Relaxed structures from a DFT study of HfCp2Me2 adsorbed on hydroxylated monoclinic ZrO2(-111), with 4.5 bridging OH per nm²

They can include metastable forms and reference structures, such as a clean host or a free molecule. Learned potentials proposed many of the starting structures, and made any amorphous part.

A slab (C12H28HfO78Zr36), relaxed in r2SCAN+rVV10 with the first 45 atoms held:
155
Lattice="11.9703 0 0 -4.9808 11.1149 0 0 0 31" pbc="T T F"
H 0.136 2.003 5.001
H 6.455 5.707 5.001
H 0.808 9.414 5
H 7.439 2.711 5.131
H 1.79 6.416 5.131
H -3.862 10.115 5.135
O -0.314 2.757 5.399
O 6.005 6.461 5.4
O 0.357 10.167 5.4
O 7.946 3.331 5.665
O 2.297 7.037 5.664
O -3.355 10.739 5.665
O 10.665 0.424 6.316
O 5.014 4.129 6.315
O -0.636 7.834 6.316
O 4.149 0.677 6.63
O 8.146 0.699 6.563
Zr 9.684 2.355 6.648
O -1.501 4.382 6.631
O 2.496 4.404 6.561
Zr 4.033 6.059 6.648
O -3.155 8.109 6.562
O 4.819 8.087 6.63
Zr -1.617 9.764 6.647
Zr 3.741 2.632 7.046
Zr -1.91 6.337 7.046
Zr 4.411 10.042 7.046
Zr 6.226 0.108 7.101
Zr 0.575 3.813 7.1
Zr 6.894 7.518 7.101
O 1.75 2.014 7.175
O 8.07 5.719 7.178
O 2.42 9.424 7.178
Zr 0.501 0.4 7.405
Zr 6.821 4.106 7.405
Zr 1.17 7.811 7.405
O 5.89 2.14 7.743
O 0.24 5.845 7.743
O 6.559 9.55 7.743
O -0.659 2.231 8.026
O 5.661 5.936 8.027
O 0.011 9.641 8.027
O 8.57 3.07 8.241
O 2.919 6.775 8.241
O -2.731 10.48 8.24
O 3.787 2.994 9.004
O -1.844 6.718 8.989
O 4.459 10.425 8.978
O 6.673 0.205 9.311
O 1.045 3.89 9.34
O 7.347 7.587 9.299
O 0.249 0.325 9.54
O 6.562 4.019 9.546
O 0.913 7.717 9.543
Zr 6.23 9.438 9.839
Zr 5.545 2.036 9.861
Zr -0.086 5.734 9.859
O -1.397 4.178 10.025
O 4.918 7.877 10.043
O 4.241 0.458 10.058
Zr 0.399 9.741 10.131
Zr -0.277 2.338 10.173
Zr 6.043 6.035 10.166
Zr 8.62 3.569 10.257
Zr 2.974 7.25 10.254
Zr -2.691 10.941 10.286
O 9.734 1.751 10.398
O 4.08 5.42 10.398
O -1.544 9.134 10.431
Zr 8.428 0.178 10.567
Zr 2.787 3.845 10.628
Zr -2.877 7.572 10.57
O 1.78 1.839 10.934
O 8.112 5.588 10.885
O 2.458 9.286 10.856
O 7.304 2.006 11.114
O 1.657 5.689 11.134
O -4.011 9.388 11.055
O 5.239 10.399 11.4
O 4.55 2.888 11.483
O -1.088 6.619 11.458
O -0.237 2.793 12.203
O 6.083 6.448 12.177
O 0.472 10.237 12.159
O 8.989 3.676 12.401
O 3.321 7.378 12.391
O -2.405 10.983 12.492
O 8.1 0.039 12.668
O 2.414 3.717 12.745
O -3.162 7.476 12.67
Zr 7.817 5.497 13.038
Zr 2.227 9.172 13.005
Zr 1.503 1.746 13.064
Zr 7.794 2.095 13.313
O 6.593 3.88 13.332
Zr 2.09 5.782 13.327
O 0.918 7.608 13.29
Zr -1.074 7.018 13.403
Zr -3.635 9.396 13.421
Zr 5.235 10.653 13.357
Zr 4.592 3.261 13.459
O 6.337 8.829 13.452
O 0.275 0.137 13.596
O 4.17 5.232 13.706
Zr -0.574 10.944 13.693
O 5.883 1.452 13.834
O 9.821 1.522 13.802
Zr -1.353 3.586 13.78
O 0.146 5.213 13.806
Zr 4.96 7.245 13.76
O -1.488 9.051 14.01
O 3.327 1.658 14.08
O -2.336 5.511 14.119
O 3.962 9.194 14.16
O 6.738 6.41 14.741
O 1.14 9.974 14.735
O 0.326 2.593 14.799
O 2.998 6.813 15.033
O 8.675 3.163 15.051
H 7.261 7.144 15.136
H -0.009 1.779 15.196
H 1.676 10.639 15.179
H 8.228 3.934 15.419
H 2.551 7.571 15.426
O -3.824 8.825 15.379
H 5.414 2.71 15.698
H 3.812 3.579 15.831
H -2.983 8.814 15.846
H 4.596 0.065 16.204
H 2.849 0.503 16.267
C 4.789 3.391 16.291
H 5.309 4.344 16.402
C 3.74 0.281 16.86
H 7.349 1.895 16.913
H 1.504 2.841 16.853
H -1.421 10.475 17.424
C 1.955 2.87 17.837
H 1.322 10.701 17.841
C 6.859 1.741 17.865
H 2.872 4.893 17.882
Hf 4.351 2.09 18.067
C 6.316 0.535 18.354
C 2.683 3.953 18.378
H 1.499 0.854 18.66
C 1.961 1.822 18.785
C 6.657 2.741 18.847
H 6.95 3.777 18.761
C 5.768 0.788 19.636
C 3.156 3.571 19.653
C 5.999 2.149 19.946
C 2.707 2.248 19.908
H 5.277 0.064 20.27
H 3.741 4.185 20.321
H 2.894 1.675 20.803
H 5.709 2.648 20.858

A slab (C12H28HfO78Zr36), relaxed in r2SCAN+rVV10 with the first 45 atoms held:
155
Lattice="11.9703 0 0 -4.9808 11.1149 0 0 0 31" pbc="T T F"
H 0.136 2.003 5.001
H 6.455 5.707 5.001
H 0.808 9.414 5
H 7.439 2.711 5.131
H 1.79 6.416 5.131
H -3.862 10.115 5.135
O -0.314 2.757 5.399
O 6.005 6.461 5.4
O 0.357 10.167 5.4
O 7.946 3.331 5.665
O 2.297 7.037 5.664
O -3.355 10.739 5.665
O 10.665 0.424 6.316
O 5.014 4.129 6.315
O -0.636 7.834 6.316
O 4.149 0.677 6.63
O 8.146 0.699 6.563
Zr 9.684 2.355 6.648
O -1.501 4.382 6.631
O 2.496 4.404 6.561
Zr 4.033 6.059 6.648
O -3.155 8.109 6.562
O 4.819 8.087 6.63
Zr -1.617 9.764 6.647
Zr 3.741 2.632 7.046
Zr -1.91 6.337 7.046
Zr 4.411 10.042 7.046
Zr 6.226 0.108 7.101
Zr 0.575 3.813 7.1
Zr 6.894 7.518 7.101
O 1.75 2.014 7.175
O 8.07 5.719 7.178
O 2.42 9.424 7.178
Zr 0.501 0.4 7.405
Zr 6.821 4.106 7.405
Zr 1.17 7.811 7.405
O 5.89 2.14 7.743
O 0.24 5.845 7.743
O 6.559 9.55 7.743
O -0.659 2.231 8.026
O 5.661 5.936 8.027
O 0.011 9.641 8.027
O 8.57 3.07 8.241
O 2.919 6.775 8.241
O -2.731 10.48 8.24
O 3.797 3.012 8.989
O -1.854 6.72 8.985
O 4.466 10.422 8.989
O 6.685 0.195 9.319
O 1.035 3.899 9.315
O 7.353 7.606 9.316
O 0.242 0.316 9.545
O 6.561 4.019 9.545
O 0.911 7.725 9.546
Zr 5.562 2.031 9.846
Zr -0.088 5.734 9.842
Zr 6.231 9.441 9.842
O 4.246 0.465 10.013
O -1.406 4.17 10.008
O 4.916 7.873 10.016
Zr -0.282 2.341 10.17
Zr 6.036 6.043 10.168
Zr 0.386 9.75 10.17
Zr 8.619 3.558 10.263
Zr 2.967 7.259 10.264
Zr -2.682 10.972 10.264
O 9.743 1.727 10.423
O 4.094 5.43 10.422
O -1.56 9.14 10.422
Zr 8.425 0.16 10.586
Zr 2.774 3.862 10.586
Zr -2.877 7.571 10.579
O 1.774 1.877 10.889
O 8.093 5.58 10.885
O 2.447 9.283 10.887
O 7.304 1.994 11.113
O 1.652 5.697 11.108
O -4 9.408 11.11
O 4.542 2.882 11.443
O -1.117 6.591 11.428
O 5.215 10.296 11.439
O -0.221 2.847 12.192
O 6.094 6.545 12.2
O 0.447 10.249 12.198
O 9 3.662 12.399
O 3.34 7.358 12.402
O -2.313 11.075 12.401
O 8.1 0.047 12.688
O 2.453 3.754 12.688
O -3.208 7.46 12.681
Zr 1.526 1.795 13.04
Zr 7.85 5.487 13.03
Zr 2.194 9.189 13.025
O 6.591 3.88 13.244
O 0.274 0.177 13.288
Zr 7.766 2.084 13.329
Zr 2.105 5.78 13.336
O 0.937 7.587 13.258
Zr -3.526 9.495 13.32
Zr 4.602 3.261 13.383
Zr -1.056 6.968 13.365
Zr 5.273 10.668 13.376
O 9.835 1.506 13.823
Zr -1.34 3.56 13.779
O 0.166 5.198 13.795
O 4.186 5.224 13.807
Zr 4.974 7.236 13.776
O -1.463 8.93 13.776
Zr -0.674 10.953 13.789
O 5.85 1.497 13.867
O 6.514 8.903 13.864
O 3.336 1.751 14.111
O -2.336 5.484 14.127
O 3.997 9.166 14.117
O 0.39 2.614 14.739
O 6.7 6.242 14.759
O 1.055 9.963 14.76
O 8.657 3.146 15.041
O -2.638 10.524 15.05
O 2.959 6.835 15.051
H 0.195 1.968 15.434
H 8.2 3.898 15.436
H 7.183 6.756 15.414
H 2.437 7.56 15.414
H 1.548 10.514 15.38
H 1.898 0.151 15.475
H 11.508 0.204 16.002
H 8.862 0.859 16.163
H 7.07 8.838 16.186
H 3.299 9.351 16.328
C 8.561 0.316 17.049
C 11.544 0.551 17.043
H 4.844 7.53 16.971
H 11.144 1.569 17.087
C 3.27 10.052 17.148
C 6.801 8.591 17.204
H 0.626 0.562 17.351
C 5.618 7.934 17.612
C 8.466 0.875 18.342
C 7.525 8.949 18.366
H -3.509 9.487 18.38
Hf 5.386 10.297 18.395
C 2.964 9.77 18.505
H 8.683 1.9 18.601
H 2.674 8.809 18.901
C 5.607 7.899 19.029
C 3.099 10.97 19.239
C 6.794 8.515 19.491
H 4.84 7.455 19.646
C 10.936 0.161 20.325
H 2.958 11.084 20.302
H 0.056 0.17 20.44
H 10.589 1.199 20.353
H 7.076 8.651 20.522
H 5.55 10.783 21.216

A slab (C12H28HfO78Zr36), relaxed in r2SCAN+rVV10 with the first 45 atoms held:
155
Lattice="11.9703 0 0 -4.9808 11.1149 0 0 0 31" pbc="T T F"
H 0.136 2.003 5.001
H 6.455 5.707 5.001
H 0.808 9.414 5
H 7.439 2.711 5.131
H 1.79 6.416 5.131
H -3.862 10.115 5.135
O -0.314 2.757 5.399
O 6.005 6.461 5.4
O 0.357 10.167 5.4
O 7.946 3.331 5.665
O 2.297 7.037 5.664
O -3.355 10.739 5.665
O 10.665 0.424 6.316
O 5.014 4.129 6.315
O -0.636 7.834 6.316
O 4.149 0.677 6.63
O 8.146 0.699 6.563
Zr 9.684 2.355 6.648
O -1.501 4.382 6.631
O 2.496 4.404 6.561
Zr 4.033 6.059 6.648
O -3.155 8.109 6.562
O 4.819 8.087 6.63
Zr -1.617 9.764 6.647
Zr 3.741 2.632 7.046
Zr -1.91 6.337 7.046
Zr 4.411 10.042 7.046
Zr 6.226 0.108 7.101
Zr 0.575 3.813 7.1
Zr 6.894 7.518 7.101
O 1.75 2.014 7.175
O 8.07 5.719 7.178
O 2.42 9.424 7.178
Zr 0.501 0.4 7.405
Zr 6.821 4.106 7.405
Zr 1.17 7.811 7.405
O 5.89 2.14 7.743
O 0.24 5.845 7.743
O 6.559 9.55 7.743
O -0.659 2.231 8.026
O 5.661 5.936 8.027
O 0.011 9.641 8.027
O 8.57 3.07 8.241
O 2.919 6.775 8.241
O -2.731 10.48 8.24
O 3.796 3.014 8.993
O -1.853 6.713 8.989
O 4.468 10.425 8.987
O 6.682 0.2 9.319
O 1.04 3.902 9.323
O 7.356 7.603 9.315
O 0.242 0.315 9.547
O 6.562 4.022 9.545
O 0.91 7.722 9.546
Zr -0.087 5.734 9.845
Zr 6.232 9.439 9.844
Zr 5.554 2.036 9.855
O 4.244 0.464 10.018
O -1.402 4.168 10.01
O 4.915 7.875 10.005
Zr -0.28 2.342 10.17
Zr 6.037 6.044 10.166
Zr 0.386 9.751 10.167
Zr 8.621 3.556 10.259
Zr 2.969 7.265 10.257
Zr -2.683 10.961 10.263
O 9.744 1.726 10.42
O 4.091 5.436 10.42
O -1.561 9.131 10.412
Zr 8.424 0.161 10.58
Zr 2.785 3.861 10.601
Zr -2.876 7.566 10.586
O 1.778 1.873 10.888
O 8.098 5.577 10.884
O 2.444 9.29 10.875
O 7.305 2 11.109
O 1.655 5.699 11.118
O -4.002 9.396 11.111
O -1.109 6.584 11.444
O 5.208 10.287 11.441
O 4.544 2.892 11.459
O -0.231 2.836 12.196
O 6.11 6.56 12.185
O 0.438 10.228 12.194
O 8.994 3.663 12.397
O 3.336 7.389 12.39
O -2.314 11.047 12.39
O 8.098 0.049 12.682
O 2.438 3.75 12.71
O -3.204 7.454 12.694
Zr 1.524 1.77 13.021
Zr 7.848 5.483 13.019
Zr 2.191 9.197 13.017
O 0.265 0.171 13.259
Zr 7.76 2.086 13.316
O 6.586 3.891 13.276
Zr 2.113 5.794 13.312
O 0.939 7.588 13.267
Zr -3.532 9.491 13.33
Zr 4.592 3.263 13.426
Zr -1.051 6.96 13.384
Zr 5.268 10.671 13.378
O 4.19 5.26 13.728
O 5.849 1.471 13.812
O 9.837 1.515 13.798
Zr -1.348 3.535 13.79
Zr 4.97 7.263 13.757
O -1.463 8.916 13.804
Zr -0.68 10.948 13.786
O 0.193 5.195 13.874
O 6.511 8.897 13.868
O 3.324 1.731 14.076
O -2.331 5.461 14.123
O 3.988 9.178 14.118
O 0.397 2.557 14.765
O 6.696 6.268 14.778
O 1.063 9.975 14.768
O 8.638 3.127 15.041
O 3.001 6.834 15.048
O -2.648 10.546 15.034
H 0.931 3.183 15.267
H 7.195 6.945 15.25
H 1.577 10.605 15.284
H 1.894 0.192 15.433
H 8.199 3.897 15.422
H 2.54 7.591 15.428
H 5.636 4.329 15.785
C 4.954 3.612 16.23
H 3.043 4.759 16.254
C 3.571 3.849 16.506
H 6.266 1.89 16.74
C 5.285 2.339 16.758
H 4.423 6.593 17.134
C 3.068 2.718 17.181
C 4.123 1.792 17.34
H 6.948 5.71 17.411
H 2.06 2.588 17.543
H 4.057 0.842 17.849
C 4.899 6.303 18.06
C 6.227 5.826 18.207
Hf 4.749 3.891 18.688
H 7.242 2.574 19.222
C 4.29 6.282 19.333
H 5.908 1.507 19.645
C 6.437 5.531 19.575
H 3.27 6.558 19.554
C 6.243 2.549 19.672
H 2.118 4.024 19.821
H 7.345 5.142 20.007
H 2.81 2.432 20.103
C 3.045 3.502 20.082
C 5.239 5.803 20.267
H 6.364 2.831 20.724
H 3.299 3.805 21.103
H 5.066 5.648 21.321

A slab (C12H28HfO78Zr36), relaxed in r2SCAN+rVV10 with the first 45 atoms held:
155
Lattice="11.9703 0 0 -4.9808 11.1149 0 0 0 31" pbc="T T F"
H 0.136 2.003 5.001
H 6.455 5.707 5.001
H 0.808 9.414 5
H 7.439 2.711 5.131
H 1.79 6.416 5.131
H -3.862 10.115 5.135
O -0.314 2.757 5.399
O 6.005 6.461 5.4
O 0.357 10.167 5.4
O 7.946 3.331 5.665
O 2.297 7.037 5.664
O -3.355 10.739 5.665
O 10.665 0.424 6.316
O 5.014 4.129 6.315
O -0.636 7.834 6.316
O 4.149 0.677 6.63
O 8.146 0.699 6.563
Zr 9.684 2.355 6.648
O -1.501 4.382 6.631
O 2.496 4.404 6.561
Zr 4.033 6.059 6.648
O -3.155 8.109 6.562
O 4.819 8.087 6.63
Zr -1.617 9.764 6.647
Zr 3.741 2.632 7.046
Zr -1.91 6.337 7.046
Zr 4.411 10.042 7.046
Zr 6.226 0.108 7.101
Zr 0.575 3.813 7.1
Zr 6.894 7.518 7.101
O 1.75 2.014 7.175
O 8.07 5.719 7.178
O 2.42 9.424 7.178
Zr 0.501 0.4 7.405
Zr 6.821 4.106 7.405
Zr 1.17 7.811 7.405
O 5.89 2.14 7.743
O 0.24 5.845 7.743
O 6.559 9.55 7.743
O -0.659 2.231 8.026
O 5.661 5.936 8.027
O 0.011 9.641 8.027
O 8.57 3.07 8.241
O 2.919 6.775 8.241
O -2.731 10.48 8.24
O 3.799 3.015 8.986
O -1.854 6.718 8.992
O 4.467 10.418 8.989
O 6.687 0.193 9.316
O 1.032 3.904 9.319
O 7.359 7.606 9.323
O 0.241 0.312 9.545
O 6.562 4.02 9.547
O 0.912 7.726 9.545
Zr 5.563 2.029 9.844
Zr 6.233 9.439 9.845
Zr -0.096 5.741 9.854
O 4.245 0.465 10.004
O -1.406 4.169 10.018
O 4.918 7.873 10.012
Zr -0.283 2.341 10.167
Zr 6.04 6.046 10.171
Zr 0.387 9.75 10.166
Zr 8.618 3.553 10.263
Zr 2.971 7.26 10.259
Zr -2.681 10.97 10.257
O 9.74 1.722 10.412
O 4.095 5.431 10.421
O -1.559 9.141 10.418
Zr 8.426 0.157 10.586
Zr 2.774 3.864 10.58
Zr -2.865 7.566 10.6
O 1.775 1.88 10.874
O 8.097 5.579 10.889
O 2.45 9.281 10.883
O 7.3 1.988 11.111
O 1.656 5.704 11.108
O -3.995 9.404 11.118
O 4.54 2.876 11.44
O 5.211 10.29 11.444
O -1.107 6.596 11.457
O -0.231 2.815 12.194
O 6.089 6.539 12.199
O 0.458 10.265 12.184
O 8.989 3.641 12.39
O 3.345 7.366 12.399
O -2.315 11.093 12.388
O 8.096 0.045 12.694
O 2.449 3.753 12.682
O -3.213 7.454 12.709
Zr 1.521 1.784 13.017
Zr 7.846 5.476 13.023
Zr 2.198 9.188 13.015
O 0.268 0.176 13.268
Zr 7.769 2.083 13.329
O 6.586 3.877 13.256
Zr 2.113 5.79 13.313
O 0.938 7.596 13.278
Zr -3.538 9.498 13.314
Zr 4.599 3.261 13.378
Zr -1.058 6.967 13.424
Zr 5.269 10.665 13.385
O -1.458 8.962 13.719
O 9.837 1.508 13.803
Zr -1.349 3.538 13.784
O 0.2 5.173 13.802
O 4.185 5.218 13.807
Zr 4.975 7.24 13.792
Zr -0.686 10.964 13.762
O 5.844 1.489 13.874
O 6.511 8.899 13.87
O 3.319 1.768 14.118
O -2.325 5.438 14.082
O 3.988 9.164 14.121
O 0.393 2.566 14.767
O 6.718 6.26 14.768
O 1.055 9.982 14.776
O 8.653 3.138 15.034
O -2.64 10.533 15.038
O 2.982 6.832 15.052
H 1.559 10.683 15.208
H 0.911 3.194 15.281
H 7.253 6.87 15.288
H 1.886 0.166 15.444
H 8.215 3.899 15.433
H 2.55 7.617 15.408
H 0.014 8.038 15.746
C -0.66 7.329 16.213
H -2.533 8.515 16.354
H 0.633 5.555 16.605
C -2.017 7.585 16.552
C -0.327 6.035 16.709
C -2.509 6.459 17.243
H 1.417 9.323 17.204
C -1.474 5.499 17.328
H 8.475 6.358 17.672
H -1.546 4.536 17.81
H 2.329 6.883 17.856
C 1.36 8.865 18.181
C 1.832 7.571 18.524
H -2.166 9.935 18.53
Hf -0.661 7.502 18.685
H -3.191 8.641 19.134
C -2.182 9.063 19.193
C 0.796 9.444 19.34
H 0.336 10.417 19.404
C 1.549 7.355 19.891
H -2.256 5.758 20.198
H -2.032 9.433 20.213
H -0.62 5.116 20.282
C -1.202 6.045 20.29
C 0.904 8.508 20.391
H 1.763 6.458 20.451
H -1.064 6.493 21.279
H 0.529 8.637 21.395

A slab (H12O78Zr36), relaxed in r2SCAN+rVV10 with the first 45 atoms held:
126
Lattice="11.9703 0 0 -4.9808 11.1149 0 0 0 27" pbc="T T F"
H 0.136 2.003 5.001
H 6.455 5.707 5.001
H 0.808 9.414 5
H 7.439 2.711 5.131
H 1.79 6.416 5.131
H -3.862 10.115 5.135
O -0.314 2.757 5.399
O 6.005 6.461 5.4
O 0.357 10.167 5.4
O 7.946 3.331 5.665
O 2.297 7.037 5.664
O -3.355 10.739 5.665
O 10.665 0.424 6.316
O 5.014 4.129 6.315
O -0.636 7.834 6.316
O 4.149 0.677 6.63
O 8.146 0.699 6.563
Zr 9.684 2.355 6.648
O -1.501 4.382 6.631
O 2.496 4.404 6.561
Zr 4.033 6.059 6.648
O -3.155 8.109 6.562
O 4.819 8.087 6.63
Zr -1.617 9.764 6.647
Zr 3.741 2.632 7.046
Zr -1.91 6.337 7.046
Zr 4.411 10.042 7.046
Zr 6.226 0.108 7.101
Zr 0.575 3.813 7.1
Zr 6.894 7.518 7.101
O 1.75 2.014 7.175
O 8.07 5.719 7.178
O 2.42 9.424 7.178
Zr 0.501 0.4 7.405
Zr 6.821 4.106 7.405
Zr 1.17 7.811 7.405
O 5.89 2.14 7.743
O 0.24 5.845 7.743
O 6.559 9.55 7.743
O -0.659 2.231 8.026
O 5.661 5.936 8.027
O 0.011 9.641 8.027
O 8.57 3.07 8.241
O 2.919 6.775 8.241
O -2.731 10.48 8.24
O 3.788 2.993 9.002
O -1.844 6.722 8.988
O 4.456 10.422 8.98
O 6.677 0.201 9.309
O 1.041 3.889 9.335
O 7.345 7.589 9.301
O 0.248 0.326 9.539
O 6.561 4.018 9.547
O 0.914 7.718 9.542
Zr 6.227 9.439 9.84
Zr 5.553 2.03 9.85
Zr -0.089 5.736 9.859
O -1.399 4.179 10.027
O 4.919 7.874 10.05
O 4.244 0.46 10.05
Zr 0.402 9.737 10.126
Zr -0.28 2.336 10.176
Zr 6.041 6.035 10.17
Zr 8.618 3.57 10.261
Zr 2.974 7.245 10.26
Zr -2.692 10.949 10.285
O 9.732 1.751 10.399
O 4.079 5.415 10.4
O -1.541 9.14 10.438
Zr 8.428 0.178 10.577
Zr 2.774 3.846 10.616
Zr -2.878 7.576 10.569
O 1.778 1.843 10.933
O 8.107 5.593 10.887
O 2.462 9.278 10.868
O 7.3 2.004 11.117
O 1.652 5.688 11.131
O -4.009 9.395 11.054
O 5.236 10.401 11.402
O 4.55 2.883 11.473
O -1.091 6.623 11.453
O 0.488 10.258 12.143
O -0.23 2.797 12.204
O 6.065 6.426 12.188
O 8.982 3.678 12.399
O 3.33 7.356 12.399
O -2.396 11.007 12.489
O 8.094 0.041 12.677
O 2.431 3.719 12.729
O -3.162 7.481 12.667
Zr 7.817 5.5 13.045
Zr 2.232 9.17 13.017
Zr 1.5 1.754 13.08
Zr 7.8 2.102 13.329
Zr 2.093 5.777 13.343
O 0.917 7.617 13.274
Zr 4.592 3.242 13.419
O 6.593 3.881 13.356
Zr -1.073 7.026 13.398
O 6.335 8.827 13.448
Zr -3.636 9.401 13.418
Zr 5.237 10.655 13.36
O 0.279 0.137 13.583
Zr -0.562 10.956 13.659
O 5.868 1.48 13.843
O 9.827 1.526 13.78
Zr -1.351 3.589 13.782
O 0.147 5.229 13.789
O 4.172 5.193 13.802
Zr 4.961 7.236 13.78
O -1.491 9.074 14.007
O 3.331 1.663 14.136
O -2.33 5.519 14.112
O 3.963 9.194 14.161
O 6.75 6.42 14.736
O 1.098 9.989 14.735
O 0.353 2.634 14.777
O 8.72 3.17 15.04
O 2.984 6.842 15.019
H 7.27 7.157 15.131
H 1.623 10.622 15.237
H 0.108 1.897 15.347
H 2.542 7.593 15.431
O -3.83 8.807 15.365
H 8.28 3.923 15.451
H -3.006 8.759 15.857
